Relaxed point defects in Ba6La2Fe4O15 (Cc)

Each is one defect in a periodic cell, named by the atoms that it adds and removes. Nearby atoms may have rearranged, and its site needn't be the most stable one. Unless it was free, the lattice is the bulk crystal's, which may come from another functional.

One interstitial O atom (Ba12Fe8La4O31, net moment 20 μB), relaxed in r2SCAN+U with the lattice free:
55
Lattice="-0.116 -0.048 7.1838 -11.8547 0.0087 0.111 -17.7745 -10.3139 0.2342" pbc="T T T"
O -16.361 -6.284 0.233
Ba -5.986 -3.38 0.168
Ba -18.043 -10.285 0.433
O -13.469 -7.751 1.137
O -11.988 -5.209 1.305
La -23.733 -9.87 1.409
O -22.248 -7.936 1.443
Ba -21.174 -5.466 1.445
La -14.517 -5.401 1.374
O -11.853 -2.064 1.842
O -27.836 -9.585 1.984
Ba -8.949 -1.79 2.022
O -19.399 -9.393 2.395
O -6.152 -1.679 2.465
Fe -26.485 -8.486 2.592
O -16.603 -4.116 2.642
Fe -11.93 -3.753 2.583
Ba -3.107 -1.782 2.593
Ba -17.882 -6.863 2.679
O -19.215 -4.262 2.678
Fe -21.014 -8.583 2.785
O -15.222 -6.926 3.281
O -13.565 -4.105 3.398
O -25.009 -9.215 3.478
Fe -6.084 -3.363 3.496
O -22.116 -9.769 3.731
O -10.45 -4.076 3.696
O -20.701 -7.027 3.785
Ba -11.954 -6.89 3.893
Ba -11.633 -0.277 3.946
O -8.844 -0.66 4.498
La -6.254 -0.437 4.724
O -7.364 -2.832 4.825
O -4.702 -2.516 4.79
O -18.036 -5.473 4.995
La -20.468 -5.041 5.05
Ba -15.415 -4.998 4.997
O -13.689 -1.238 5.403
O -17.564 -8.531 5.574
Fe -8.861 -1.874 5.819
O -13.45 -6.145 6.134
Fe -3.364 -1.914 6.088
Ba -21.128 -8.602 6.206
Ba -14.887 -8.62 6.157
O -22.428 -6.137 6.237
Ba -12.036 -3.658 6.19
O -10.543 -1.44 6.215
O -23.845 -8.689 6.279
Fe -17.904 -6.845 6.295
O -8.948 -3.445 6.846
O -7.609 -0.897 6.959
Fe -12.054 -6.957 7.149
O -4.32 -0.7 7.142
O -19.513 -6.668 7.2
O -14.867 -3.406 7.285

One interstitial C atom (Ba24CFe16La8O60, net moment 38 μB), relaxed in r2SCAN+U with the lattice free:
109
Lattice="12.0078 0.0086 -0.0436 5.9206 -10.2801 7.1233 -0.0148 -20.5647 0.0055" pbc="T T T"
Ba 0.037 -20.433 0.027
O 9.152 -3.321 0.021
Ba 12.056 -13.757 0.118
Ba 6.013 -3.486 0.156
O 4.441 -18.063 1.08
La 11.989 -9.868 1.141
O 10.578 -7.792 1.089
La 5.891 -20.153 1.175
O 7.402 -18.146 1.179
Ba 8.648 -15.761 1.206
La 3.407 -15.584 1.222
O 5.936 -15.45 1.175
O 1.506 -7.905 1.163
Ba 2.635 -5.481 1.226
La 9.408 -5.312 1.196
O 11.946 -5.159 1.168
O 7.754 -9.095 1.4
O 12.357 -22.581 1.498
O 6.437 -12.32 1.52
O 10.089 -19.793 1.673
O 1.579 -19.448 1.732
O 4.213 -9.463 1.734
Ba 9.206 -12.249 2.2
Ba 3.075 -22.451 2.325
O 5.922 -22.301 2.345
O 13.449 -14.493 2.31
O 11.965 -12.013 2.318
Fe 9.25 -8.442 2.28
Ba 8.765 -22.327 2.38
Fe 8.706 -18.824 2.439
Fe 3.168 -18.734 2.355
Ba 12.095 -16.987 2.404
O 10.577 -14.567 2.393
Fe 6.077 -13.938 2.375
Ba 2.788 -12.054 2.399
Ba 6.085 -6.673 2.395
O 7.395 -4.259 2.365
Fe 12.065 -3.641 2.354
Fe 2.771 -8.565 2.481
O 4.539 -4.297 2.46
O 10.413 -24.381 3.219
O 2.883 -17.125 3.23
O 4.417 -14.121 3.192
O 8.918 -6.865 3.195
O 4.244 -19.957 3.305
O 10.142 -9.737 3.315
O 13.492 -9.633 3.332
Fe 5.949 -23.981 3.42
O 7.487 -19.908 3.377
Fe 11.997 -13.716 3.394
Ba 6.469 -10.229 3.371
O 13.486 -24.665 3.507
Ba 11.945 -20.629 3.532
O 9.229 -17.359 3.497
O 7.503 -14.423 3.513
O 3.176 -7.056 3.536
Ba 5.958 -17.13 3.743
Ba 12.028 -6.811 3.691
O 4.403 -23.071 4.624
O 10.342 -12.785 4.585
La 15.371 -25.548 4.737
O 7.385 -22.997 4.729
La 5.877 -21.005 4.742
O 11.885 -15.442 4.699
O 13.251 -12.789 4.747
La 11.863 -10.742 4.711
O 4.26 -10.255 4.682
O 5.865 -25.681 4.782
Ba 8.587 -25.409 4.771
La 9.366 -15.27 4.765
Ba 14.615 -15.118 4.765
O 12.325 -18.567 5.09
O 6.509 -8.216 5.058
O 13.567 -21.688 5.238
O 10.069 -21.362 5.227
C 15.858 -11.261 5.192
O 7.446 -11.463 5.354
Ba 9.101 -28.946 5.873
Fe 6.03 -27.21 5.946
O 13.37 -26.623 5.905
Fe 15.15 -22.407 5.86
O 5.922 -18.874 5.925
Ba 15.015 -18.74 5.933
Fe 12.02 -16.93 5.919
O 7.374 -16.36 5.909
Fe 9.101 -12.125 5.883
O 11.904 -8.555 5.887
Ba 14.628 -29.038 5.998
O 10.501 -26.575 5.999
Ba 12.057 -24.153 5.972
Fe 8.689 -22.336 5.985
Ba 8.746 -18.815 5.961
O 16.504 -16.332 5.992
Ba 6.056 -13.877 6.031
Fe 14.566 -12.141 6.036
O 16.384 -27.097 6.748
O 14.892 -24.018 6.76
O 16.257 -21.224 6.836
O 10.379 -16.732 6.766
O 8.866 -13.733 6.79
O 10.172 -10.892 6.837
O 13.38 -10.991 6.931
Fe 11.907 -27.424 6.984
O 7.503 -21.249 6.961
Fe 5.934 -17.181 6.988
O 7.437 -26.708 7.111
O 9.209 -23.783 7.067
Ba 11.865 -20.544 7.069
O 13.446 -16.455 7.063

One interstitial H atom (Ba24Fe16HLa8O60, net moment 39 μB), relaxed in r2SCAN+U with the lattice free:
109
Lattice="11.9761 0.023 -0.0186 5.9074 -10.2816 7.1294 -0.0392 -20.5674 0.0264" pbc="T T T"
Ba 11.952 -13.724 0.165
Ba 5.993 -3.417 0.16
H 3.23 -10.105 0.855
O 10.364 -7.788 1.043
O 4.42 -18.057 1.083
O 7.396 -18.13 1.149
La 5.881 -20.122 1.188
Ba 8.595 -15.722 1.207
La 3.387 -15.596 1.211
O 5.902 -15.428 1.164
La 11.918 -9.804 1.195
O 1.305 -7.8 1.159
Ba 2.631 -5.475 1.223
La 9.392 -5.286 1.191
O 11.886 -5.113 1.161
O 3.926 -9.721 1.427
O 12.317 -22.551 1.562
O 6.374 -12.284 1.565
O 10.06 -19.78 1.672
O 1.564 -19.438 1.687
O 7.485 -9.101 1.735
Fe 3.142 -18.736 2.341
O 13.374 -14.498 2.344
Ba 9.065 -12.139 2.34
O 11.903 -12.011 2.347
Fe 9.11 -8.438 2.329
Ba 3.04 -22.421 2.356
Ba 8.749 -22.297 2.435
O 5.938 -22.246 2.389
Fe 8.686 -18.79 2.421
Ba 12.043 -16.97 2.41
O 10.501 -14.542 2.433
Fe 6.037 -13.926 2.372
Ba 6.094 -6.633 2.428
O 4.56 -4.209 2.396
O 7.428 -4.177 2.351
Fe 12.047 -3.622 2.363
Ba 2.72 -12.122 2.499
Fe 2.687 -8.472 2.601
O 2.881 -17.135 3.243
O 4.413 -14.141 3.248
O 8.911 -6.82 3.23
O 10.386 -24.365 3.272
O 4.22 -19.942 3.317
O 10.188 -9.652 3.296
Fe 5.921 -23.944 3.434
O 7.48 -19.862 3.388
Fe 11.913 -13.694 3.417
O 13.39 -9.639 3.36
O 13.455 -24.66 3.514
Ba 11.904 -20.576 3.535
O 9.233 -17.336 3.482
O 7.471 -14.396 3.507
Ba 5.905 -10.318 3.543
O 3.499 -7.003 3.471
Ba 5.918 -17.089 3.727
Ba 11.872 -6.839 3.677
O 4.416 -23.07 4.645
O 10.371 -12.785 4.638
La 5.865 -20.975 4.743
O 11.84 -15.393 4.744
La 11.842 -10.706 4.732
O 5.856 -25.667 4.779
La 15.32 -25.542 4.755
Ba 8.547 -25.363 4.811
O 7.373 -22.929 4.81
La 9.327 -15.25 4.764
Ba 14.547 -15.11 4.791
O 13.344 -12.712 4.755
O 12.33 -18.523 5.098
O 6.348 -8.274 5.115
O 13.567 -21.665 5.187
O 7.53 -11.389 5.193
O 16.01 -11.044 5.216
O 10.098 -21.361 5.281
Ba 8.981 -28.983 5.909
O 13.328 -26.649 5.863
Fe 15.118 -22.389 5.888
O 5.882 -18.855 5.89
Ba 8.699 -18.749 5.914
Ba 15.044 -18.663 5.851
Fe 11.987 -16.901 5.942
O 7.354 -16.342 5.877
Fe 9.087 -12.111 5.894
O 11.874 -8.569 5.901
Ba 14.681 -29.091 5.974
Fe 5.982 -27.202 5.957
O 10.453 -26.583 6.013
Ba 11.997 -24.163 5.952
O 16.461 -16.289 6.004
Ba 6.018 -13.883 5.985
Fe 14.647 -12.025 6.006
Fe 8.702 -22.302 6.057
O 16.325 -27.022 6.799
O 14.808 -23.988 6.777
O 10.339 -16.755 6.775
O 8.785 -13.721 6.769
O 16.205 -21.191 6.862
O 10.163 -10.919 6.894
O 13.435 -10.942 6.946
Fe 11.884 -27.44 6.963
Fe 5.931 -17.173 6.994
O 7.417 -26.737 7.102
O 9.189 -23.793 7.098
O 7.633 -21.136 7.087
Ba 12.019 -20.557 7.051
O 13.413 -16.405 7.082
O 15.191 -13.476 7.067
Ba 5.909 -10.252 7.105

One interstitial P atom (Ba24Fe16La8O60P, net moment 41 μB), relaxed in r2SCAN+U with the lattice free:
109
Lattice="11.9188 0.0135 -0.1183 5.8273 -10.1642 7.181 -0.0228 -20.4687 -0.181" pbc="T T T"
Ba 11.828 -20.223 -0.055
Ba 0.173 -13.726 -0.085
Ba 5.909 -10.127 -0.049
Ba 5.963 -3.431 0.045
O 4.284 -18.241 0.811
O 7.367 -18.181 0.769
La 11.945 -9.766 0.799
La 5.829 -20.123 0.914
Ba 8.55 -15.744 0.862
La 3.494 -15.599 0.947
O 1.59 -7.777 0.887
O 11.854 -5.004 1.041
O 10.271 -8.06 1.064
La 9.366 -5.368 1.051
Ba 2.612 -5.296 1.066
O 6.376 -12.274 1.226
O 12.069 -22.329 1.473
O 5.928 -15.267 1.527
O 9.938 -19.755 1.603
Ba 9.122 -12.152 1.577
O 7.348 -9.002 1.733
O 13.287 -19.141 1.792
O 4.129 -9.497 1.807
Ba 8.728 -22.265 2.09
O 5.82 -22.187 2.088
Ba 12.036 -16.811 2.127
O 10.485 -14.487 2.059
O 13.405 -14.388 2.064
O 11.857 -11.898 2.064
Fe 8.556 -18.705 2.189
Ba 2.765 -11.972 2.245
Fe 3.107 -18.646 2.26
Fe 2.692 -8.436 2.327
O 7.322 -4.245 2.284
Fe 11.909 -3.578 2.322
Fe 9.022 -8.596 2.393
Ba 6.037 -6.684 2.443
Fe 6.123 -13.633 2.475
O 4.445 -4.247 2.465
Ba 2.799 -22.28 2.602
O 10.243 -24.344 2.945
O 13.263 -9.445 3.048
O 7.29 -19.736 3.102
O 3.126 -16.941 3.061
Fe 11.871 -13.616 3.082
Fe 5.881 -23.859 3.161
O 9.008 -17.187 3.235
O 13.345 -24.519 3.258
O 4.122 -19.868 3.27
O 8.977 -6.947 3.289
O 3.155 -6.977 3.406
Ba 11.734 -20.387 3.524
O 9.543 -10.118 3.502
O 4.628 -13.457 3.563
O 7.701 -13.393 3.638
Ba 5.852 -17.121 3.679
Ba 5.886 -10.332 3.658
Ba 11.93 -6.669 3.69
O 11.863 -15.393 4.412
O 10.545 -12.901 4.426
Fe 8.911 -11.917 4.443
La 15.218 -25.435 4.467
O 7.413 -22.846 4.469
La 9.301 -15.15 4.502
O 13.459 -12.511 4.475
La 11.821 -10.676 4.51
O 5.819 -25.585 4.591
Ba 8.522 -25.28 4.552
O 4.457 -22.975 4.554
La 5.855 -20.883 4.572
Ba 14.529 -14.952 4.554
O 13.445 -21.617 5.018
O 6.301 -8.209 5.078
O 12.202 -18.429 5.177
O 9.942 -21.054 5.258
O 15.977 -10.806 5.425
O 13.349 -26.418 5.604
Fe 15.053 -22.276 5.625
O 7.345 -15.923 5.607
O 11.737 -8.585 5.612
Fe 5.95 -27.076 5.795
Fe 8.617 -22.196 5.831
O 5.909 -18.805 5.784
Ba 8.643 -18.596 5.767
Ba 14.956 -18.563 5.792
Fe 11.912 -16.711 5.806
O 7.654 -11.136 5.799
Ba 14.553 -8.468 5.812
Ba 9.009 -8.287 5.789
Ba 11.973 -23.982 5.938
Fe 14.572 -11.923 5.919
O 10.42 -26.29 6.003
O 16.255 -16.209 5.987
Ba 5.853 -13.707 6.03
O 14.741 -23.863 6.536
O 10.215 -16.357 6.535
O 10.077 -10.934 6.506
O 16.243 -27.016 6.57
O 16.047 -21.03 6.614
Fe 11.821 -27.398 6.756
O 7.349 -21.195 6.791
O 13.205 -10.971 6.841
O 7.368 -26.566 6.949
O 9.103 -23.654 6.911
Fe 5.932 -16.963 6.929
O 8.78 -13.093 6.932
O 13.276 -16.191 6.988
O 15.033 -13.414 6.983
P 8.678 -11.513 7.014

One interstitial Ag atom (AgBa24Fe16La8O60, net moment 41 μB), relaxed in r2SCAN+U with the lattice free:
109
Lattice="12.0298 -0.0129 -0.0542 5.9434 -10.2746 7.138 0.022 -20.5577 -0.0301" pbc="T T T"
Ba 6.003 -10.197 -0.021
Ba 12.041 -13.704 0.07
Ba 6.073 -3.491 0.159
Ag 10.745 -2.393 0.579
O 4.466 -18.088 0.999
O 10.355 -7.893 0.981
La 5.929 -20.122 1.096
O 7.486 -18.167 1.075
Ba 8.707 -15.77 1.143
O 5.968 -15.474 1.13
La 11.923 -9.849 1.073
O 1.444 -7.869 1.118
La 9.457 -5.435 1.115
La 3.455 -15.586 1.151
Ba 2.625 -5.451 1.155
O 11.907 -5.122 1.346
O 6.433 -12.308 1.447
O 12.534 -22.517 1.531
O 10.118 -19.9 1.611
O 4.109 -9.543 1.737
O 1.555 -19.354 1.784
O 7.508 -9.138 1.78
O 13.496 -14.5 2.248
Ba 3.17 -22.436 2.275
O 5.986 -22.292 2.315
Fe 8.785 -18.836 2.348
Fe 3.206 -18.712 2.305
Fe 6.13 -13.942 2.282
Ba 9.138 -12.184 2.253
Ba 2.779 -12.011 2.332
O 11.967 -12.002 2.263
Fe 9.148 -8.482 2.323
Ba 12.17 -16.97 2.374
O 10.632 -14.57 2.376
Fe 2.716 -8.528 2.419
Ba 6.09 -6.737 2.423
O 4.575 -4.297 2.405
O 7.458 -4.232 2.373
Fe 12.162 -24.193 2.472
Ba 8.664 -22.229 2.583
O 4.271 -19.958 3.238
O 3.031 -17.096 3.209
O 4.536 -14.035 3.228
O 9.029 -6.823 3.187
O 7.515 -19.852 3.326
Fe 12.044 -13.678 3.323
O 10.239 -9.682 3.282
O 13.496 -9.578 3.327
Fe 5.989 -24.012 3.379
O 9.408 -17.387 3.371
O 7.631 -14.346 3.377
O 13.673 -24.608 3.478
O 10.619 -24.072 3.481
Ba 11.959 -20.621 3.542
O 3.226 -7.053 3.476
Ba 5.954 -10.402 3.567
Ba 6.016 -17.242 3.732
Ba 12.039 -6.891 3.676
O 4.417 -23.067 4.585
O 10.459 -12.77 4.577
O 13.448 -12.677 4.582
O 5.924 -25.654 4.733
La 15.437 -25.569 4.694
Ba 8.682 -25.366 4.723
La 5.877 -21 4.721
O 11.99 -15.412 4.71
La 9.498 -15.306 4.685
Ba 14.695 -15.092 4.692
La 11.884 -10.713 4.669
O 7.41 -22.982 4.768
O 6.403 -8.217 5.035
O 12.443 -18.542 5.062
O 13.567 -21.698 5.262
O 10.021 -21.224 5.274
O 7.556 -11.436 5.283
O 16.095 -11.011 5.335
O 7.548 -16.322 5.722
Ba 6.314 -14.058 5.674
Ba 9.169 -28.926 5.786
O 13.448 -26.632 5.828
Fe 15.17 -22.429 5.819
O 5.921 -18.947 5.824
Ba 15.131 -18.709 5.798
Ba 14.778 -29.111 5.888
Fe 6.093 -27.17 5.905
Ba 12.105 -24.113 5.945
Ba 8.738 -18.803 5.926
Fe 12.101 -16.927 5.91
Fe 9.177 -12.122 5.862
Fe 14.623 -11.975 5.901
O 11.918 -8.551 5.87
O 10.567 -26.571 5.962
Fe 8.716 -22.301 6.028
O 16.561 -16.227 6.01
O 16.49 -27.12 6.73
O 14.973 -24.041 6.725
O 8.943 -13.749 6.724
O 16.258 -21.237 6.799
O 10.464 -16.772 6.771
O 13.381 -10.938 6.824
Fe 12.002 -27.418 6.912
O 10.198 -10.88 6.853
O 7.547 -26.744 7.037
O 7.48 -21.28 7.007
Fe 5.964 -17.168 7.008
O 14.941 -13.515 7.009
Ba 6.077 -30.529 7.062
O 9.295 -23.768 7.053
O 13.533 -16.483 7.063

One interstitial Zn atom (Ba24Fe16La8O60Zn, net moment 40 μB), relaxed in r2SCAN+U with the lattice free:
109
Lattice="12.0415 0.0684 -0.048 5.8841 -10.1794 7.16 23.9672 -20.2859 -0.0906" pbc="T T T"
Ba 23.997 -20.211 -0.072
Ba 24.043 -13.482 0.073
Ba 5.863 -3.365 0.118
O 15.406 -13.127 0.163
Zn 16.463 -11.492 0.524
O 28.378 -17.77 0.895
La 29.862 -19.808 1.049
O 10.335 -7.791 0.972
O 31.396 -17.851 1.058
Ba 20.622 -15.525 1.091
La 27.421 -15.303 1.11
O 17.903 -15.232 1.109
La 11.857 -9.77 1.056
O 13.482 -7.824 1.065
Ba 14.611 -5.356 1.15
La 9.397 -5.339 1.054
O 18.173 -12.037 1.317
O 11.811 -5.029 1.331
O 36.419 -22.244 1.372
O 22.093 -19.48 1.582
O 15.969 -9.801 1.559
O 25.523 -19.185 1.705
O 19.515 -8.966 1.958
Ba 32.676 -22.035 2.147
O 29.849 -21.989 2.181
Fe 27.143 -18.442 2.198
O 7.413 -4.212 2.234
Ba 27.012 -22.094 2.311
O 25.356 -14.287 2.327
Fe 17.992 -13.713 2.27
Ba 21.073 -11.909 2.283
O 23.87 -11.794 2.343
Fe 14.737 -8.536 2.334
Fe 20.672 -18.578 2.353
Ba 24.066 -16.801 2.385
O 22.483 -14.335 2.355
Fe 9.152 -8.337 2.352
Ba 6.061 -6.598 2.399
Fe 12.06 -3.5 2.443
O 4.506 -4.248 2.471
Ba 14.507 -11.952 2.613
O 26.921 -16.836 3.112
O 28.278 -19.607 3.154
O 16.406 -13.924 3.202
O 9.064 -6.676 3.2
Fe 29.948 -23.667 3.281
O 31.624 -19.7 3.266
O 19.489 -14.065 3.339
O 15.394 -7.094 3.343
O 37.533 -24.308 3.397
O 21.146 -17.113 3.436
Fe 23.856 -13.517 3.374
O 10.21 -9.515 3.359
O 13.456 -9.452 3.369
O 34.544 -23.533 3.451
Ba 23.742 -20.474 3.511
Ba 17.86 -10.169 3.571
Ba 18.016 -16.842 3.744
Ba 11.992 -6.806 3.669
O 31.387 -22.691 4.46
O 29.891 -25.359 4.619
Ba 32.629 -24.98 4.644
O 28.432 -22.756 4.605
La 29.919 -20.721 4.594
O 22.338 -12.555 4.564
La 27.355 -25.255 4.658
O 23.792 -15.144 4.748
La 21.261 -15.018 4.684
La 11.8 -10.572 4.747
O 24.253 -18.233 4.841
Ba 14.523 -14.95 4.758
O 13.271 -12.582 4.832
O 25.621 -21.349 5.004
O 19.472 -11.289 5.242
O 6.372 -8.186 5.183
O 15.977 -10.905 5.276
Ba 27.288 -18.34 5.611
Ba 33.017 -28.547 5.746
Fe 32.649 -21.951 5.748
O 37.374 -26.298 5.752
Ba 24.044 -23.848 5.846
Fe 27.111 -22.101 5.816
O 22.317 -21.012 5.817
O 17.893 -18.716 5.772
O 19.458 -16.017 5.804
Ba 38.698 -28.722 5.867
Fe 30.008 -26.817 5.865
O 34.5 -26.154 5.9
Ba 20.72 -18.606 5.933
Fe 23.98 -16.693 5.862
Fe 21.089 -11.907 5.872
O 11.895 -8.45 5.916
O 16.491 -16.05 5.98
Fe 14.617 -11.901 6.041
Ba 17.971 -13.669 6.058
O 28.325 -26.671 6.641
O 26.739 -23.721 6.645
O 31.12 -21.167 6.806
O 20.961 -13.511 6.801
O 10.154 -10.731 6.82
Fe 35.906 -27.034 6.856
Ba 24.507 -19.867 6.915
O 22.455 -16.702 6.918
O 25.52 -16.435 6.934
O 31.438 -26.266 6.987
O 27.909 -20.843 6.962
Fe 17.923 -16.969 6.998
O 13.428 -10.817 7.002
O 15.208 -13.363 7.055
